Relaxed structures from a DFT study of these cases:
- a regular Si-Si bond with added H near the interface of SiO2 on Si(001)
- a regular Si-Si bond near the interface of SiO2 on Si(001)

They can include metastable forms and reference structures, such as a clean host or a free molecule. Learned potentials proposed many of the starting structures, and made any amorphous part.

A periodic cell (H7O86Si166, charge +1), relaxed in r2SCAN:
259
Lattice="12.1738 0 0 0 12.1738 0 -0.3008 0.1299 29.8115" pbc="T T T"
Si 9.408 11.241 0.087
O 3.804 1.365 0.185
O 5.882 6.041 0.169
Si 2.523 8.959 0.383
O 10.408 10.018 0.41
Si 2.25 0.909 0.507
Si 11.829 7.632 0.611
Si 7.123 10.615 0.56
Si 5.275 1.893 0.682
Si 11.926 3.892 0.706
Si 4.351 5.502 0.671
Si 9.587 3.213 0.818
Si 7.232 6.551 0.912
O 9.951 0.223 1.067
Si 2.332 10.975 1.659
Si 3.499 7.337 1.839
Si 6.113 0.074 1.916
Si 1.115 2.411 1.932
Si 7.215 8.665 1.888
Si 10.932 9.39 1.857
Si 8.456 4.888 1.988
Si 12.132 5.837 1.987
Si 4.79 3.693 2.067
Si 9.682 1.368 2.213
Si 0.515 10.4 3.127
Si 4.174 11.547 3.131
Si 5.335 7.967 3.222
Si 2.901 3.11 3.325
Si 1.765 6.627 3.287
Si 9.076 9.075 3.296
Si 7.813 0.678 3.414
Si 11.587 1.782 3.447
Si 6.625 4.277 3.379
Si 10.258 5.551 3.366
Si 1.117 8.546 4.537
Si 3.547 1.197 4.564
Si 6.007 6.16 4.642
Si 4.77 9.794 4.608
Si 8.452 10.946 4.645
Si 10.878 3.674 4.686
Si 2.374 4.898 4.73
Si 9.651 7.331 4.745
Si -0.045 12.092 4.7
Si 7.216 2.471 4.768
Si 1.776 0.59 6.011
Si 5.336 1.832 6.008
Si 0.521 4.302 6.047
Si 4.209 5.514 6.042
Si 11.519 7.964 6.014
Si 2.938 9.137 5.955
Si 6.608 10.357 5.997
Si 10.268 11.544 6.031
Si 9.067 3.069 6.071
Si 7.809 6.727 6.058
Si 9.669 1.218 7.385
Si 1.14 2.442 7.36
Si 4.784 3.665 7.383
Si 8.432 4.894 7.413
Si -0.074 6.131 7.39
Si 3.571 7.345 7.375
Si 7.207 8.552 7.406
Si 10.876 9.748 7.414
Si 2.366 10.951 7.372
Si 5.995 12.188 7.365
Si 7.826 0.632 8.729
Si 11.492 1.849 8.738
Si 2.955 3.071 8.734
Si 1.754 6.721 8.746
Si 4.177 11.569 8.739
Si 6.603 4.266 8.761
Si 10.271 5.517 8.751
Si 5.39 7.935 8.767
Si 9.043 9.139 8.773
Si 0.534 10.381 8.751
Si -0.073 0.045 10.112
Si 3.561 1.241 10.089
Si 7.235 2.451 10.115
Si 10.896 3.685 10.106
Si 2.372 4.892 10.11
Si 5.987 6.089 10.134
Si 9.636 7.3 10.139
Si 1.123 8.542 10.095
Si 4.787 9.764 10.116
Si 8.434 10.993 10.102
Si 5.39 1.843 11.448
Si 2.947 9.137 11.444
Si 1.744 0.659 11.482
Si 9.062 3.099 11.471
Si 0.566 4.273 11.474
Si 4.168 5.492 11.523
Si 7.813 6.676 11.513
Si 11.478 7.921 11.465
Si 6.609 10.396 11.468
Si 10.26 11.623 11.456
Si 9.68 1.294 12.828
Si -0.036 6.095 12.82
Si 7.185 8.548 12.794
Si 10.832 9.766 12.774
Si 2.331 10.961 12.773
Si 5.992 12.225 12.837
Si 1.182 2.482 12.898
Si 4.806 3.635 12.856
Si 8.444 4.862 12.925
Si 3.528 7.347 12.857
Si 8.989 9.198 14.126
Si 0.5 10.327 14.099
Si 4.134 11.556 14.142
Si 7.827 0.753 14.17
Si 11.491 1.903 14.224
Si 10.352 5.505 14.201
Si 5.367 7.982 14.172
Si 3.046 3.012 14.295
Si 6.577 4.226 14.29
Si 1.735 6.697 14.26
Si 9.724 7.404 15.443
Si 8.363 11.067 15.443
Si -0.1 12.155 15.432
Si 5.972 6.168 15.496
Si 3.582 1.103 15.642
Si 2.503 4.892 15.615
Si 1.052 8.55 15.57
Si 4.769 9.786 15.562
Si 10.914 3.706 15.661
Si 7.152 2.397 15.768
Si 7.94 6.605 16.654
Si 10.273 11.444 16.729
Si 1.767 0.11 16.835
Si 2.829 9.357 16.84
Si 6.435 10.936 16.788
Si 8.879 3.567 16.932
Si 0.678 4.323 16.94
Si 11.252 8.471 16.9
Si 5.532 1.057 17.01
Si 4.306 5.575 17.031
O 8.283 5.081 17.142
O 10.726 9.964 17.265
O 2.318 10.826 17.345
O 0.385 5.786 17.594
H 4.803 4.347 17.724
H 10.025 0.162 17.893
O 7.845 7.647 17.905
O 1.256 0.775 18.232
O 1.033 3.362 18.213
O 3.071 8.426 18.183
O 6.876 10.175 18.188
O 11.364 7.862 18.412
O 9.194 3.148 18.487
Si 4.148 7.303 18.674
Si 11.714 6.355 18.847
Si 7.029 8.69 18.821
O 10.361 5.502 19.002
O 5.542 8.079 18.982
Si 1.579 2.109 19.073
Si 4.606 1.367 19.215
O 3.192 2.204 19.252
Si 9.667 4.194 19.644
O 4.338 12.041 19.821
O 5.617 2.171 20.197
O 0.442 6.318 20.17
O 3.728 6.716 20.154
O 7.846 8.829 20.205
O 0.794 2.011 20.489
O 10.782 3.463 20.52
O 8.443 4.705 20.544
H 2.142 11.019 20.595
O 6.09 5.742 20.857
O 8.002 1.493 21.048
O 10.594 0.908 21.138
H 2.389 7.982 21.126
O 8.732 11.168 21.119
Si 3.469 11.409 21.063
Si 11.537 2.234 21.211
Si 4.71 6.372 21.42
Si 6.557 2.045 21.507
Si 8.136 9.72 21.523
Si 9.111 0.471 21.632
Si 7.276 4.945 21.611
Si 0.538 6.905 21.667
O 4.215 10.121 21.701
O 1.713 8.002 21.811
O 11.303 7.594 22.048
O 3.348 0.369 22.217
O 6.736 3.517 22.154
O 5.061 7.723 22.222
O 6.739 9.842 22.315
O 4.002 5.266 22.359
O 9.215 9.05 22.503
O 5.876 1.069 22.619
O 0.765 5.629 22.639
Si 5.253 9.282 22.596
O 11.737 2.677 22.758
O 7.721 5.828 22.903
O 9.008 0.577 23.249
Si 4.358 1.144 23.205
O 3.929 2.695 23.174
Si 10.402 8.239 23.204
O 9.919 4.59 23.315
Si 3.878 4.236 23.599
Si 10.974 3.522 23.91
Si 8.931 5.69 23.972
O 9.731 7.083 24.135
Si 1.073 5.288 24.178
O 11.337 9.166 24.164
O 5.026 9.448 24.203
O 2.447 4.473 24.304
O 11.291 0.265 24.418
Si 9.829 0.938 24.58
O 4.283 0.468 24.685
O 5.03 4.517 24.714
O 10.081 2.518 24.811
O -0.099 4.333 24.779
O 1.724 12.056 24.912
O 1.162 6.672 25
O 4.859 7.066 25.159
O 8.425 5.238 25.446
Si 5.495 8.522 25.448
Si 0.243 12.217 25.541
O 7.125 8.484 25.579
Si 3.106 0.119 25.739
Si 11.251 9.443 25.762
O 9.034 0.388 25.86
Si 4.928 5.63 25.883
O 9.657 9.482 26.044
O -0.198 10.814 26.247
Si 1.179 7.399 26.437
O 0.318 1.363 26.515
O 2.388 8.469 26.485
O -0.187 8.256 26.595
Si 8.164 9.21 26.594
O 2.919 1.395 26.735
O 3.308 11.002 26.692
O 3.63 5.304 26.771
O 6.221 5.695 26.842
H 10.217 6.851 26.79
Si 7.679 5.015 26.861
O 4.907 9.022 26.881
O 7.521 10.658 26.924
O 7.399 3.456 27.142
Si 3.393 9.485 27.234
Si 8.302 12.051 27.181
Si 1.554 1.938 27.427
O 1.723 3.558 27.582
O 1.334 6.224 27.569
O 7.237 0.946 27.75
Si 2.421 5.02 27.786
O 8.386 8.271 27.911
Si 9.461 7.031 28.013
O 8.529 5.672 28.109
Si 7.258 2.432 28.374
O 9.384 11.79 28.359
O 3.085 9.39 28.829
O 1.251 1.221 28.856
H -0.148 4.284 29.113
O 5.886 2.572 29.235
H 6.02 10.487 29.15
O 8.559 2.706 29.299
O 3.069 5.14 29.275
O 10.438 7.28 29.279
O 0.746 8.436 29.794

A periodic cell (H7O86Si166, net moment 1 μB), relaxed in r2SCAN:
259
Lattice="12.1738 0 0 0 12.1738 0 -0.3008 0.1299 29.8115" pbc="T T T"
H 8.51 6.756 0.004
O 5.87 6.043 0.078
Si 9.365 11.271 0.101
O 3.816 1.405 0.193
Si 2.548 8.983 0.421
O 10.367 10.046 0.424
Si 2.268 0.937 0.528
Si 11.836 7.694 0.574
Si 7.11 10.635 0.595
Si 5.288 1.94 0.699
Si 11.919 3.909 0.723
Si 4.377 5.525 0.664
Si 9.581 3.255 0.879
O 9.933 0.258 1.062
Si 7.001 6.513 1.21
Si 2.342 11.003 1.685
Si 6.107 0.106 1.932
Si 3.514 7.347 1.857
Si 7.164 8.694 1.938
Si 10.908 9.413 1.864
Si 1.115 2.432 1.95
Si 12.096 5.88 1.96
Si 4.8 3.731 2.092
Si 8.397 4.875 2.072
Si 9.676 1.382 2.232
Si 0.503 10.417 3.134
Si 4.177 11.566 3.161
Si 2.906 3.128 3.335
Si 1.745 6.65 3.271
Si 5.336 7.99 3.255
Si 9.048 9.088 3.307
Si 7.808 0.684 3.44
Si 10.237 5.554 3.373
Si 11.586 1.79 3.461
Si 6.62 4.25 3.45
Si 1.103 8.559 4.542
Si 3.539 1.211 4.58
Si 4.731 9.797 4.643
Si 10.872 3.686 4.696
Si 2.356 4.92 4.729
Si 5.991 6.168 4.658
Si 8.441 10.948 4.663
Si 12.118 12.1 4.716
Si 7.188 2.448 4.821
Si 9.632 7.337 4.752
Si 1.767 0.596 6.024
Si 5.317 1.814 6.048
Si 11.503 7.971 6.015
Si 2.908 9.159 5.981
Si 6.585 10.361 6.009
Si 10.253 11.553 6.045
Si 9.058 3.069 6.082
Si 0.514 4.307 6.054
Si 4.195 5.525 6.052
Si 7.793 6.728 6.071
Si 9.664 1.225 7.399
Si 1.132 2.448 7.37
Si 4.765 3.669 7.391
Si 8.424 4.897 7.419
Si 12.089 6.138 7.392
Si 3.551 7.353 7.382
Si 7.195 8.556 7.412
Si 10.865 9.753 7.421
Si 2.341 10.959 7.394
Si 5.977 12.176 7.392
Si 7.816 0.633 8.737
Si 11.486 1.851 8.749
Si 2.945 3.069 8.746
Si 6.591 4.268 8.762
Si 10.263 5.519 8.754
Si 1.74 6.724 8.752
Si 5.376 7.935 8.768
Si 9.03 9.142 8.776
Si 0.514 10.388 8.766
Si 4.161 11.56 8.758
Si -0.086 0.048 10.125
Si 3.553 1.238 10.098
Si 7.225 2.454 10.117
Si 10.89 3.689 10.111
Si 2.36 4.894 10.114
Si 5.976 6.09 10.134
Si 9.627 7.302 10.14
Si 1.111 8.544 10.101
Si 4.774 9.756 10.127
Si 8.426 10.994 10.107
Si 5.384 1.839 11.449
Si 1.738 0.653 11.488
Si 9.054 3.1 11.47
Si 0.558 4.272 11.478
Si 4.159 5.49 11.522
Si 7.804 6.676 11.511
Si 11.468 7.922 11.465
Si 2.937 9.13 11.452
Si 6.601 10.39 11.468
Si 10.248 11.621 11.464
Si 9.672 1.294 12.826
Si -0.042 6.098 12.817
Si 7.179 8.544 12.796
Si 10.823 9.762 12.777
Si 2.323 10.956 12.777
Si 5.987 12.218 12.834
Si 1.179 2.478 12.896
Si 4.801 3.633 12.851
Si 8.437 4.862 12.922
Si 3.523 7.341 12.862
Si 8.982 9.191 14.13
Si 0.492 10.32 14.1
Si 4.133 11.546 14.139
Si 7.822 0.743 14.165
Si 11.489 1.896 14.216
Si 10.347 5.509 14.192
Si 5.365 7.973 14.176
Si 3.046 3.005 14.289
Si 6.57 4.222 14.285
Si 1.729 6.692 14.259
Si 9.714 7.397 15.449
Si 8.363 11.063 15.442
Si -0.106 12.15 15.429
Si 5.97 6.159 15.502
Si 3.586 1.097 15.634
Si 10.919 3.708 15.637
Si 2.505 4.885 15.604
Si 1.044 8.542 15.569
Si 4.765 9.777 15.561
Si 7.147 2.389 15.752
Si 7.938 6.583 16.665
Si 10.271 11.436 16.732
Si 1.771 0.102 16.816
Si 2.822 9.35 16.834
Si 6.435 10.925 16.783
Si 8.89 3.547 16.891
Si 0.681 4.32 16.923
Si 11.246 8.462 16.899
Si 5.537 1.048 17.002
Si 4.299 5.568 17.031
O 8.289 5.056 17.148
O 10.723 9.955 17.271
O 2.315 10.82 17.339
O 0.402 5.786 17.58
H 4.789 4.345 17.735
H 10.024 0.15 17.9
O 7.836 7.615 17.926
O 1.266 0.772 18.213
O 1.039 3.361 18.2
O 3.057 8.42 18.181
O 6.883 10.158 18.18
O 9.249 3.091 18.426
O 11.353 7.844 18.41
Si 4.135 7.298 18.67
Si 11.724 6.34 18.834
Si 7.021 8.676 18.822
Si 1.592 2.104 19.049
O 10.386 5.462 18.98
O 5.527 8.08 18.977
Si 4.616 1.358 19.203
O 3.204 2.202 19.237
Si 9.681 4.145 19.59
O 4.339 12.034 19.809
O 5.63 2.152 20.192
O 0.448 6.307 20.158
O 3.711 6.718 20.154
O 7.828 8.823 20.211
O 8.402 4.641 20.414
O 0.804 1.992 20.46
O 10.768 3.423 20.506
H 2.144 11.027 20.602
O 6.07 5.727 20.786
O 10.609 0.881 21.143
O 8.018 1.486 21.058
H 2.41 7.99 21.092
O 8.73 11.158 21.126
Si 3.477 11.409 21.059
Si 11.554 2.208 21.19
Si 4.715 6.366 21.401
Si 6.57 2.043 21.503
Si 7.277 4.935 21.508
Si 8.134 9.71 21.529
Si 9.123 0.457 21.642
Si 0.559 6.925 21.642
O 1.705 8.056 21.744
O 4.225 10.117 21.685
O 11.319 7.594 22.033
O 6.745 3.53 22.12
O 3.369 0.375 22.209
O 5.084 7.716 22.198
O 6.743 9.838 22.332
O 4.035 5.26 22.359
O 9.219 9.03 22.493
O 5.89 1.082 22.629
O 0.84 5.664 22.619
Si 5.253 9.274 22.59
O 11.803 2.664 22.723
O 7.797 5.862 22.732
Si 4.369 1.148 23.211
O 3.939 2.699 23.191
O 9.992 4.587 23.176
Si 10.41 8.223 23.194
O 9.03 0.564 23.258
Si 3.909 4.243 23.613
Si 11.023 3.534 23.843
Si 8.968 5.657 23.831
O 9.746 7.046 24.103
Si 1.112 5.32 24.166
O 11.328 9.146 24.167
O 4.993 9.436 24.19
O 2.483 4.503 24.319
O 11.311 0.255 24.431
Si 9.864 0.958 24.576
O 4.283 0.455 24.681
O 10.12 2.545 24.746
O -0.076 4.361 24.726
O 5.067 4.52 24.72
O 1.727 12.017 24.928
O 1.192 6.699 24.991
O 8.379 5.088 25.215
O 4.825 7.061 25.152
Si 5.458 8.519 25.447
O 7.088 8.511 25.582
Si 0.247 12.173 25.565
Si 3.11 12.284 25.745
Si 11.216 9.394 25.772
O 9.083 0.464 25.88
Si 4.976 5.635 25.893
O 9.62 9.462 26.02
O -0.206 10.758 26.249
Si 1.145 7.391 26.449
O 0.329 1.321 26.537
O 2.294 8.526 26.531
O 11.888 8.15 26.579
Si 8.118 9.284 26.572
O 2.926 1.398 26.72
Si 7.787 5.077 26.71
O 3.321 11.012 26.714
O 3.719 5.273 26.826
O 6.332 5.774 26.757
O 7.496 10.758 26.818
O 4.859 9.001 26.875
O 7.486 3.574 27.197
Si 8.294 12.123 27.17
Si 3.363 9.494 27.262
Si 1.567 1.929 27.435
O 1.374 6.203 27.545
O 1.746 3.551 27.564
O 7.255 1.05 27.715
O 8.852 5.87 27.659
Si 2.46 5.005 27.798
O 8.281 8.46 27.959
Si 7.286 2.517 28.396
O 9.34 11.797 28.36
Si 9.016 7.177 28.61
O 1.274 1.225 28.868
O 3.104 9.414 28.859
H -0.15 4.265 29.124
O 10.529 7.452 29.114
O 5.9 2.621 29.243
H 6.02 10.521 29.172
O 8.573 2.747 29.341
O 3.054 5.127 29.302
O 0.771 8.481 29.795

A periodic cell (H7O86Si166, charge -1), relaxed in r2SCAN:
259
Lattice="12.1738 0 0 0 12.1738 0 -0.3008 0.1299 29.8115" pbc="T T T"
O 1.023 8.328 0.031
O 6.037 6.083 0.057
Si 9.388 11.218 0.096
O 3.819 1.381 0.232
Si 2.515 8.949 0.414
Si 7.603 6.657 0.472
O 10.492 10.121 0.514
Si 2.27 0.918 0.556
Si 4.568 5.567 0.595
Si 7.151 10.535 0.632
Si 5.302 1.909 0.709
Si 11.915 3.923 0.716
Si 11.779 7.673 0.666
Si 9.548 3.314 0.843
O 9.866 0.341 0.928
Si 2.359 10.979 1.694
Si 3.582 7.332 1.815
Si 6.149 0.064 1.914
Si 1.131 2.451 1.938
Si 7.267 8.535 1.887
Si 10.957 9.432 1.946
Si 8.444 5.031 1.97
Si 12.152 5.861 2.004
Si 4.863 3.752 2.052
Si 9.672 1.412 2.154
Si 4.213 11.559 3.146
Si 5.392 8.008 3.22
Si 0.556 10.417 3.18
Si 2.954 3.151 3.296
Si 1.824 6.633 3.256
Si 9.065 9.088 3.316
Si 7.842 0.69 3.412
Si 11.588 1.782 3.417
Si 6.704 4.301 3.371
Si 10.269 5.547 3.365
Si 3.579 1.228 4.548
Si 1.168 8.542 4.542
Si 6.032 6.175 4.626
Si 4.791 9.793 4.616
Si 10.898 3.678 4.676
Si 2.406 4.915 4.723
Si 9.685 7.339 4.744
Si 8.475 10.961 4.652
Si -0.022 12.123 4.712
Si 7.239 2.492 4.758
Si 1.808 0.621 6.005
Si 5.369 1.842 6.003
Si 0.547 4.303 6.031
Si 4.245 5.528 6.033
Si 7.834 6.737 6.048
Si 11.552 7.967 6.008
Si 2.969 9.156 5.967
Si 6.627 10.373 6
Si 10.288 11.56 6.036
Si 9.091 3.072 6.066
Si 9.693 1.231 7.389
Si 1.17 2.46 7.362
Si 4.809 3.676 7.376
Si 8.456 4.903 7.404
Si -0.047 6.132 7.381
Si 3.599 7.352 7.372
Si 7.233 8.561 7.399
Si 10.907 9.756 7.406
Si 2.383 10.971 7.368
Si 6.012 12.199 7.366
Si 7.845 0.641 8.727
Si 11.518 1.86 8.736
Si 2.984 3.082 8.733
Si 10.295 5.522 8.742
Si 1.779 6.726 8.739
Si 0.555 10.397 8.748
Si 4.196 11.579 8.738
Si 6.628 4.274 8.754
Si 5.417 7.942 8.762
Si 9.069 9.147 8.764
Si -0.054 0.056 10.111
Si 3.583 1.249 10.088
Si 7.254 2.46 10.111
Si 10.919 3.694 10.102
Si 2.395 4.901 10.108
Si 6.01 6.095 10.129
Si 9.66 7.306 10.129
Si 1.144 8.55 10.085
Si 4.805 9.77 10.11
Si 8.455 11 10.095
Si 5.41 1.85 11.445
Si 2.966 9.141 11.438
Si 1.764 0.665 11.479
Si 9.083 3.105 11.465
Si 0.588 4.28 11.47
Si 4.19 5.499 11.518
Si 7.836 6.682 11.505
Si 11.499 7.928 11.454
Si 6.628 10.401 11.458
Si 10.277 11.631 11.452
Si 9.696 1.3 12.824
Si -0.018 6.103 12.812
Si 7.204 8.552 12.785
Si 10.848 9.77 12.764
Si 2.349 10.964 12.766
Si 6.011 12.228 12.829
Si 1.201 2.487 12.892
Si 4.822 3.642 12.851
Si 8.463 4.866 12.919
Si 3.546 7.351 12.853
Si 9.005 9.202 14.117
Si 0.515 10.327 14.089
Si 4.153 11.558 14.134
Si 7.842 0.753 14.165
Si 11.51 1.909 14.217
Si 10.372 5.511 14.193
Si 5.387 7.985 14.164
Si 3.063 3.017 14.291
Si 6.594 4.229 14.282
Si 1.751 6.699 14.254
Si 9.733 7.406 15.436
Si 8.38 11.068 15.439
Si -0.086 12.157 15.418
Si 5.99 6.17 15.49
Si 3.598 1.106 15.634
Si 2.51 4.893 15.613
Si 1.063 8.55 15.563
Si 4.787 9.788 15.553
Si 10.933 3.713 15.655
Si 7.162 2.397 15.758
Si 7.954 6.602 16.654
Si 10.293 11.443 16.72
Si 1.78 0.111 16.817
Si 2.843 9.362 16.822
Si 6.452 10.931 16.785
Si 8.894 3.562 16.91
Si 0.69 4.324 16.948
Si 11.26 8.466 16.892
Si 5.545 1.052 17.007
Si 4.318 5.58 17.017
O 8.3 5.076 17.139
O 10.747 9.965 17.261
O 2.334 10.83 17.331
O 0.401 5.778 17.624
H 4.811 4.358 17.724
H 10.049 0.161 17.885
O 7.859 7.637 17.913
O 1.258 0.766 18.215
O 1.051 3.353 18.214
O 3.082 8.434 18.167
O 6.896 10.168 18.185
O 11.347 7.849 18.402
O 9.214 3.122 18.457
Si 4.155 7.307 18.654
Si 7.041 8.684 18.825
Si 11.705 6.35 18.859
O 10.36 5.481 19.005
O 5.55 8.078 18.972
Si 1.581 2.09 19.07
Si 4.61 1.339 19.21
O 3.194 2.177 19.258
Si 9.663 4.163 19.628
O 4.339 12.009 19.803
O 3.716 6.714 20.122
O 5.625 2.134 20.194
O 0.406 6.34 20.195
O 7.848 8.818 20.214
O 0.782 1.979 20.475
O 10.77 3.425 20.506
O 8.409 4.654 20.492
H 2.132 10.999 20.545
O 6.064 5.704 20.82
Si 3.456 11.371 21.035
O 7.995 1.465 21.085
H 2.393 7.954 21.112
O 8.721 11.146 21.145
O 10.584 0.883 21.164
Si 11.532 2.207 21.213
Si 4.689 6.343 21.389
Si 6.544 2.02 21.521
Si 8.113 9.701 21.548
Si 7.26 4.921 21.576
Si 9.104 0.443 21.674
Si 0.513 6.95 21.687
O 4.185 10.071 21.662
O 1.711 8.027 21.787
O 6.718 3.502 22.142
O 11.299 7.674 22.064
O 3.329 0.324 22.192
O 5.052 7.687 22.195
O 3.948 5.232 22.291
O 6.695 9.828 22.298
O 9.166 9.029 22.547
O 5.843 1.053 22.626
Si 5.217 9.247 22.585
O 11.761 2.668 22.745
O 0.727 5.68 22.662
O 7.733 5.824 22.834
O 3.869 2.667 23.109
Si 4.313 1.121 23.192
O 9.927 4.57 23.229
O 9.005 0.536 23.287
Si 10.37 8.235 23.252
Si 3.827 4.209 23.543
Si 10.968 3.519 23.879
Si 8.923 5.642 23.928
O 9.725 7.028 24.12
O 2.403 4.45 24.248
Si 1.046 5.3 24.193
O 11.269 9.15 24.243
O 4.963 9.413 24.18
O 11.271 0.249 24.483
Si 9.816 0.937 24.622
O 4.997 4.491 24.625
O 4.221 0.458 24.669
O 10.068 2.524 24.77
O -0.13 4.336 24.766
O 1.158 6.654 25.046
O 1.677 12.002 24.968
O 4.81 7.032 25.113
O 8.393 5.105 25.343
Si 5.446 8.484 25.432
O 7.071 8.473 25.543
Si 0.203 12.169 25.622
Si 4.91 5.585 25.821
Si 3.074 12.272 25.759
O 9.022 0.472 25.922
Si 11.162 9.388 25.859
O 9.572 9.461 26.109
O -0.259 10.767 26.315
Si 1.137 7.378 26.493
O 2.307 8.495 26.508
O 0.308 1.331 26.577
O -0.261 8.178 26.639
Si 8.045 9.24 26.615
O 2.905 1.387 26.735
O 3.609 5.238 26.694
O 6.223 5.629 26.728
O 7.413 10.735 26.746
O 3.32 10.993 26.707
Si 7.673 4.914 26.788
O 4.847 8.967 26.861
O 7.341 3.351 27.055
H 9.78 7.162 27.178
Si 8.256 12.034 27.19
Si 3.357 9.47 27.252
Si 1.557 1.925 27.472
O 1.75 3.543 27.638
O 1.375 6.208 27.61
Si 2.474 5.008 27.809
O 7.255 0.92 27.865
O 8.493 5.506 28.026
O 8.039 8.48 28.032
O 9.333 11.616 28.323
Si 7.254 2.447 28.388
Si 8.974 7.107 28.428
O 3.057 9.394 28.844
O 1.28 1.19 28.892
H -0.131 4.306 29.13
O 5.87 2.586 29.233
O 3.217 5.17 29.24
H 6.059 10.474 29.2
O 8.534 2.816 29.3
O 10.304 7.399 29.436
